Relaxed point defects in SmLa3Ni4 (P3m1)

Each is one defect in a periodic cell, named by the atoms that it adds and removes. Nearby atoms may have rearranged, and its site needn't be the most stable one. Unless it was free, the lattice is the bulk crystal's, which may come from another functional.

One interstitial H atom (HLa24Ni32Sm8, net moment 0.8 μB), relaxed in r2SCAN with the lattice free:
65
Lattice="4.0526 7.0192 0 4.0526 -7.0192 0 0.0001 -0.0001 -28.6965" pbc="T T T"
Ni 2.032 -3.517 -26.975
Ni 4.054 -2.352 -27.011
Ni 0.002 -0.001 -26.975
Ni 4.054 -0.005 -26.968
Ni 2.022 1.168 -27.011
Ni 6.087 1.168 -27.011
Ni 2.024 3.502 -26.975
Ni 4.054 4.674 -26.975
La 4.054 -4.685 -25.099
La 2.03 -1.174 -25.08
La 6.078 -1.174 -25.08
La 4.054 2.332 -25.08
Sm 4.054 -2.346 -21.664
Sm 2.028 1.165 -21.664
Sm 6.081 1.165 -21.664
Sm 4.054 4.674 -21.664
Ni 4.054 -4.685 -19.929
Ni 2.027 -1.176 -19.928
Ni 6.082 -1.176 -19.928
Ni 4.054 -0.005 -19.903
Ni 4.054 2.336 -19.928
Ni 2.028 3.504 -19.903
Ni 6.081 3.504 -19.903
Ni 4.054 7.014 -19.903
La 4.054 -2.343 -18.021
La 2.03 1.164 -18.021
La 6.079 1.164 -18.021
La 4.054 4.674 -18.02
La 4.054 -4.685 -14.445
La 2.031 -1.174 -14.443
La 6.078 -1.174 -14.443
La 4.054 2.332 -14.443
Ni 4.054 -2.349 -12.577
Ni 4.054 -0.005 -12.571
Ni 2.025 1.166 -12.577
Ni 6.084 1.166 -12.577
Ni 2.03 3.505 -12.572
Ni 6.079 3.505 -12.572
Ni 4.054 4.674 -12.581
Ni 4.054 7.012 -12.572
La 4.054 -4.685 -10.703
La 2.031 -1.174 -10.698
La 6.078 -1.174 -10.698
La 4.054 2.331 -10.698
La 4.054 -2.335 -7.132
La 2.037 1.159 -7.132
La 6.072 1.159 -7.132
La 4.054 4.674 -7.113
Ni 4.054 -4.685 -5.424
Ni 4.054 -0.005 -5.262
Ni 2.03 3.506 -5.299
Ni 6.079 3.506 -5.299
Ni 4.054 7.011 -5.299
Ni 2.048 -1.164 -5.25
Ni 6.061 -1.164 -5.25
Ni 4.054 2.312 -5.25
La 4.054 -2.416 -3.353
La 1.966 1.2 -3.353
La 6.142 1.2 -3.353
La 4.054 4.674 -3.383
H 4.054 -4.685 -2.399
Sm 4.054 -4.685 -0.092
Sm 2.024 -1.178 -0.027
Sm 6.085 -1.178 -0.027
Sm 4.054 2.34 -0.027
